Relaxed crystal structures

Sn2MoO7 (Ibam), relaxed in r2SCAN+rVV10:
{"group": "Ibam", "cell": {"a": 6.157, "b": 7.387, "c": 12.65}, "sites": [["Sn", "8j", 0.2214, 0.1221, 0], ["Mo", "4a", 0, 0, 0.25], ["O", "4d", 0.5, 0, 0], ["O", "8j", 0.11, 0.8543, 0], ["O", "16k", 0.1692, 0.132, 0.1669]]}

Sn2MoO7 (P-1), relaxed in r2SCAN+rVV10:
{"group": "P-1", "cell": {"a": 9.091, "b": 4.814, "c": 5.546, "alpha": 90.73, "beta": 91.85, "gamma": 75.98}, "sites": [["Sn", "1a", 0, 0, 0], ["Sn", "1g", 0, 0.5, 0.5], ["Sn", "2i", 0.2956, 0.3794, 0.1912], ["Mo", "2i", 0.3134, 0.8727, 0.6919], ["O", "2i", 0.0839, 0.2967, 0.1927], ["O", "2i", 0.0879, 0.1273, 0.6949], ["O", "2i", 0.2125, 0.5963, 0.5025], ["O", "2i", 0.2132, 0.7268, 0.9854], ["O", "2i", 0.3594, 0.1339, 0.8944], ["O", "2i", 0.3484, 0.019, 0.4156], ["O", "2i", 0.4851, 0.5976, 0.7458]]}

Sn2MoO7 (P21), relaxed in r2SCAN+rVV10:
{"group": "P2_1", "cell": {"a": 35.472, "b": 4.879, "c": 5.565, "beta": 93.22}, "sites": [["Sn", "2a", 0.0001, 0.0003, 0.7501], ["Sn", "2a", 0.0746, 0.0008, 0.4555], ["Sn", "2a", 0.0746, 0.5006, 0.9567], ["Sn", "2a", 0.1495, 0.0003, 0.1626], ["Sn", "2a", 0.1489, 0.5, 0.6614], ["Sn", "2a", 0.2234, 0.0041, 0.8625], ["Sn", "2a", 0.224, 0.5013, 0.3731], ["Sn", "2a", 0.2956, 0.5092, 0.0673], ["Mo", "2a", 0.3025, 0.0153, 0.5738], ["Mo", "2a", 0.4049, 0.9146, 0.669], ["Mo", "2a", 0.3926, 0.415, 0.1801], ["Mo", "2a", 0.5064, 0.0409, 0.7444], ["O", "2a", 0.0223, 0.3152, 0.9583], ["O", "2a", 0.0222, 0.1854, 0.4578], ["O", "2a", 0.0523, 0.6857, 0.2481], ["O", "2a", 0.0525, 0.8156, 0.7481], ["O", "2a", 0.0966, 0.3165, 0.6633], ["O", "2a", 0.097, 0.1852, 0.1638], ["O", "2a", 0.1271, 0.6847, 0.9551], ["O", "2a", 0.1271, 0.8165, 0.4545], ["O", "2a", 0.1713, 0.3187, 0.3685], ["O", "2a", 0.1708, 0.1821, 0.8664], ["O", "2a", 0.2015, 0.6825, 0.6632], ["O", "2a", 0.2024, 0.8207, 0.1617], ["O", "2a", 0.2437, 0.3322, 0.0657], ["O", "2a", 0.2458, 0.1719, 0.5663], ["O", "2a", 0.2771, 0.6932, 0.3776], ["O", "2a", 0.2765, 0.8219, 0.8566], ["O", "2a", 0.3125, 0.2957, 0.7763], ["O", "2a", 0.3099, 0.177, 0.2968], ["O", "2a", 0.3469, 0.8462, 0.6325], ["O", "2a", 0.3504, 0.6162, 0.1359], ["O", "2a", 0.3861, 0.2548, 0.4575], ["O", "2a", 0.3861, 0.1519, 0.97], ["O", "2a", 0.411, 0.6502, 0.8773], ["O", "2a", 0.4117, 0.7557, 0.3923], ["O", "2a", 0.449, 0.0925, 0.7152], ["O", "2a", 0.4496, 0.3617, 0.2093], ["O", "2a", 0.5119, 0.3071, 0.9518], ["O", "2a", 0.5122, 0.1977, 0.465]]}

Sn2MoO7 (P21/c), relaxed in r2SCAN+rVV10:
{"group": "P2_1/c", "cell": {"a": 36.153, "b": 4.755, "c": 5.611, "beta": 92.01}, "sites": [["Sn", "4e", 0.0369, -0.0001, 0.8506], ["Sn", "4e", 0.1108, 0.0004, 0.5517], ["Sn", "4e", 0.1846, -0.0011, 0.2532], ["Sn", "4e", 0.2583, 0.0054, 0.9535], ["Mo", "4e", 0.3343, 0.9918, 0.628], ["Mo", "4e", 0.46, 0.0171, 0.1711], ["O", "4e", 0.0144, 0.6905, 0.6399], ["O", "4e", 0.0594, 0.3095, 0.0613], ["O", "4e", 0.0883, 0.6903, 0.3412], ["O", "4e", 0.1332, 0.3103, 0.7621], ["O", "4e", 0.1621, 0.6898, 0.0429], ["O", "4e", 0.2068, 0.3104, 0.4629], ["O", "4e", 0.2363, 0.6888, 0.7438], ["O", "4e", 0.2809, 0.3187, 0.1628], ["O", "4e", 0.3092, 0.7081, 0.4407], ["O", "4e", 0.3454, 0.28, 0.8918], ["O", "4e", 0.3736, 0.8199, 0.6987], ["O", "4e", 0.4192, 0.1729, 0.1159], ["O", "4e", 0.4508, 0.7235, 0.9045], ["O", "4e", 0.4845, 0.2943, 0.3609]]}

Sn2MoO7 (P21/c), relaxed in r2SCAN+rVV10:
{"group": "P2_1/c", "cell": {"a": 5.536, "b": 4.811, "c": 18.686, "beta": 108.92}, "sites": [["Sn", "4e", 0.7412, 0.7758, 0.749], ["Sn", "4e", 0.0867, 0.2824, 0.8962], ["Mo", "4e", 0.6022, 0.7839, 0.9081], ["O", "4e", 0.985, 0.1072, 0.7905], ["O", "4e", 0.4882, 0.9414, 0.795], ["O", "4e", 0.3611, 0.4642, 0.8573], ["O", "4e", 0.8382, 0.5945, 0.8557], ["O", "4e", 0.8242, 0.0671, 0.9295], ["O", "4e", 0.3398, 0.948, 0.9246], ["O", "4e", 0.7428, 0.5911, 0.9941]]}

Sn2MoO7 (P21/c), relaxed in r2SCAN+rVV10:
{"group": "P2_1/c", "cell": {"a": 36.516, "b": 4.833, "c": 5.545, "beta": 91.85}, "sites": [["Sn", "4e", 0.0364, -0.0001, 0.848], ["Sn", "4e", 0.1092, 0.0004, 0.5437], ["Sn", "4e", 0.1821, -0.001, 0.2398], ["Sn", "4e", 0.2547, 0.0055, 0.9343], ["Mo", "4e", 0.3294, 0.9916, 0.6043], ["Mo", "4e", 0.4387, 1.0223, 0.6909], ["O", "4e", 0.0146, 0.6857, 0.6429], ["O", "4e", 0.0582, 0.3143, 0.053], ["O", "4e", 0.0874, 0.6855, 0.3389], ["O", "4e", 0.131, 0.3154, 0.7481], ["O", "4e", 0.1603, 0.6847, 0.0355], ["O", "4e", 0.2035, 0.3162, 0.443], ["O", "4e", 0.2335, 0.683, 0.7312], ["O", "4e", 0.2762, 0.327, 0.1352], ["O", "4e", 0.3057, 0.6976, 0.4251], ["O", "4e", 0.339, 0.292, 0.8582], ["O", "4e", 0.3701, 0.8456, 0.6805], ["O", "4e", 0.4164, 0.2583, 0.4704], ["O", "4e", 0.4403, 0.7572, 0.9713], ["O", "4e", 0.4815, 0.1395, 0.7068]]}

Sn2MoO7 (P1), relaxed in r2SCAN+rVV10:
{"group": "P1", "cell": {"a": 35.368, "b": 4.866, "c": 5.594, "alpha": 89.98, "beta": 93.09, "gamma": 89.97}, "sites": [["Sn", "1a", 0, 0, 0.75], ["Sn", "1a", -0.0001, 0.5, 0.2498], ["Sn", "1a", 0.0747, 0.0001, 0.4553], ["Sn", "1a", 0.9252, 0.5008, 0.5445], ["Sn", "1a", 0.0747, 0.4999, 0.9564], ["Sn", "1a", 0.9251, 0.0006, 0.0434], ["Sn", "1a", 0.1498, -0.0007, 0.1622], ["Sn", "1a", 0.8501, 0.5007, 0.8376], ["Sn", "1a", 0.1492, 0.4989, 0.661], ["Sn", "1a", 0.8507, 0.0003, 0.3387], ["Sn", "1a", 0.2239, 0.0025, 0.8621], ["Sn", "1a", 0.7759, 0.5047, 0.1376], ["Sn", "1a", 0.2245, 0.5003, 0.3726], ["Sn", "1a", 0.7754, 0.0021, 0.6271], ["Sn", "1a", 0.2962, 0.5068, 0.0656], ["Sn", "1a", 0.7035, 0.0103, 0.932], ["Mo", "1a", 0.3029, 0.0139, 0.5714], ["Mo", "1a", 0.6969, 0.5158, 0.4272], ["Mo", "1a", 0.4024, 0.976, 0.7376], ["Mo", "1a", 0.3962, 0.5001, 0.234], ["Mo", "1a", 0.5032, 0.9608, 0.6845], ["Mo", "1a", 0.4969, 0.482, 0.1789], ["Mo", "1a", 0.597, 0.4945, 0.3925], ["Mo", "1a", 0.6033, 0.9773, 0.9002], ["O", "1a", 0.0223, 0.3137, 0.9593], ["O", "1a", 0.9776, 0.8138, 0.0405], ["O", "1a", 0.0222, 0.186, 0.4587], ["O", "1a", 0.9777, 0.6862, 0.541], ["O", "1a", 0.0523, 0.6861, 0.2468], ["O", "1a", 0.9475, 0.1866, 0.753], ["O", "1a", 0.0525, 0.8139, 0.7468], ["O", "1a", 0.9474, 0.3144, 0.253], ["O", "1a", 0.0967, 0.3147, 0.6641], ["O", "1a", 0.9031, 0.8156, 0.3356], ["O", "1a", 0.0972, 0.1854, 0.1646], ["O", "1a", 0.9027, 0.6864, 0.8351], ["O", "1a", 0.1273, 0.6847, 0.9537], ["O", "1a", 0.8725, 0.1859, 0.046], ["O", "1a", 0.1272, 0.8147, 0.4531], ["O", "1a", 0.8726, 0.3159, 0.5467], ["O", "1a", 0.1717, 0.3168, 0.3691], ["O", "1a", 0.8282, 0.8184, 0.6307], ["O", "1a", 0.1712, 0.1818, 0.867], ["O", "1a", 0.8286, 0.6837, 0.1326], ["O", "1a", 0.2019, 0.682, 0.6618], ["O", "1a", 0.798, 0.1839, 0.3379], ["O", "1a", 0.2028, 0.8188, 0.1605], ["O", "1a", 0.797, 0.3205, 0.8395], ["O", "1a", 0.2442, 0.3298, 0.0666], ["O", "1a", 0.7555, 0.8317, 0.9328], ["O", "1a", 0.2462, 0.1708, 0.566], ["O", "1a", 0.7537, 0.6733, 0.4334], ["O", "1a", 0.2777, 0.6927, 0.377], ["O", "1a", 0.7223, 0.196, 0.6231], ["O", "1a", 0.277, 0.8195, 0.8551], ["O", "1a", 0.7228, 0.3207, 0.1453], ["O", "1a", 0.3127, 0.294, 0.7746], ["O", "1a", 0.687, 0.794, 0.2226], ["O", "1a", 0.3106, 0.1773, 0.2974], ["O", "1a", 0.6892, 0.6827, 0.6997], ["O", "1a", 0.3481, 0.8511, 0.6338], ["O", "1a", 0.6515, 0.3502, 0.3762], ["O", "1a", 0.3501, 0.6266, 0.1365], ["O", "1a", 0.6492, 0.1294, 0.8724], ["O", "1a", 0.3863, 0.2764, 0.4642], ["O", "1a", 0.6126, 0.7868, 0.5477], ["O", "1a", 0.3862, 0.1803, 0.9652], ["O", "1a", 0.6139, 0.6697, 0.0478], ["O", "1a", 0.4123, 0.6711, 0.8906], ["O", "1a", 0.5875, 0.1716, 0.1357], ["O", "1a", 0.4127, 0.7852, 0.3955], ["O", "1a", 0.5871, 0.2822, 0.6294], ["O", "1a", 0.4499, 0.1044, 0.7137], ["O", "1a", 0.5497, 0.5975, 0.2907], ["O", "1a", 0.4493, 0.3545, 0.2047], ["O", "1a", 0.5506, 0.8608, 0.7871], ["O", "1a", 0.5123, 0.2848, 0.9449], ["O", "1a", 0.4873, 0.791, 0.0313], ["O", "1a", 0.5124, 0.1734, 0.4459], ["O", "1a", 0.4877, 0.6668, 0.5323]]}

MoO3 (P2/c), no spin, relaxed in r2SCAN+rVV10:
{"group": "P2/c", "cell": {"a": 7.085, "b": 5.28, "c": 5.511, "beta": 92.79}, "sites": [["Mo", "4g", 0.2495, 0.2413, 0.1671], ["O", "2e", 0, 0.1678, 0.25], ["O", "2f", 0.5, 0.3435, 0.25], ["O", "4g", 0.201, 0.4455, 0.9274], ["O", "4g", 0.298, 0.0406, 0.5216]]}
